Relaxed crystal structures

ZrCl4 (P21212), relaxed in r2SCAN+rVV10:
{"group": "P2_12_12", "cell": {"a": 6.078, "b": 5.777, "c": 7.392}, "sites": [["Zr", "2a", 0, 0, 0.155], ["Cl", "4c", 0.3285, 0.2609, 0.1191], ["Cl", "4c", 0.8269, 0.2411, 0.3617]]}

ZrCl4 (P21/c), relaxed in r2SCAN+rVV10:
{"group": "P2_1/a", "cell": {"a": 12.265, "b": 5.888, "c": 7.353, "beta": 90.52}, "sites": [["Zr", "4e", 0.8725, -0.0165, 0.1616], ["Cl", "4e", 0.0394, 0.2269, 0.1172], ["Cl", "4e", 0.7096, 0.7383, 0.1139], ["Cl", "4e", 0.7921, 0.2336, 0.3646], ["Cl", "4e", 0.9571, 0.7378, 0.3653]]}

ZrCl4 (P21212), relaxed in r2SCAN+rVV10:
{"group": "P2_12_12", "cell": {"a": 12.539, "b": 5.906, "c": 10.823}, "sites": [["Zr", "2a", 0, 0, 0.3516], ["Zr", "4c", 0.2701, -0.0126, 0.1725], ["Cl", "4c", 0.1637, 0.2439, 0.3208], ["Cl", "4c", 0.0887, 0.7821, 0.1668], ["Cl", "4c", 0.9222, 0.2517, 0.4903], ["Cl", "4c", 0.4082, 0.2513, 0.1657], ["Cl", "4c", 0.3326, 0.7551, 0.3291], ["Cl", "4c", 0.1682, 0.25, 0.0014]]}

ZrCl4 (P21212), relaxed in r2SCAN+rVV10:
{"group": "P2_12_12", "cell": {"a": 12.464, "b": 5.908, "c": 18.215}, "sites": [["Zr", "2a", 0, 0, 0.412], ["Zr", "4c", 0.2697, -0.0015, 0.3056], ["Zr", "4c", 0.2442, 0.0149, 0.0956], ["Cl", "4c", 0.1627, 0.251, 0.3931], ["Cl", "4c", 0.0892, 0.7799, 0.3037], ["Cl", "4c", 0.9202, 0.2483, 0.495], ["Cl", "4c", 0.4078, 0.2632, 0.3001], ["Cl", "4c", 0.336, 0.7582, 0.3955], ["Cl", "4c", 0.1688, 0.2338, 0.1998], ["Cl", "4c", 0.3292, 0.7663, 0.1984], ["Cl", "4c", 0.4036, 0.234, 0.0973], ["Cl", "4c", 0.0977, 0.7584, 0.0973], ["Cl", "4c", 0.158, 0.2523, -0.0019]]}
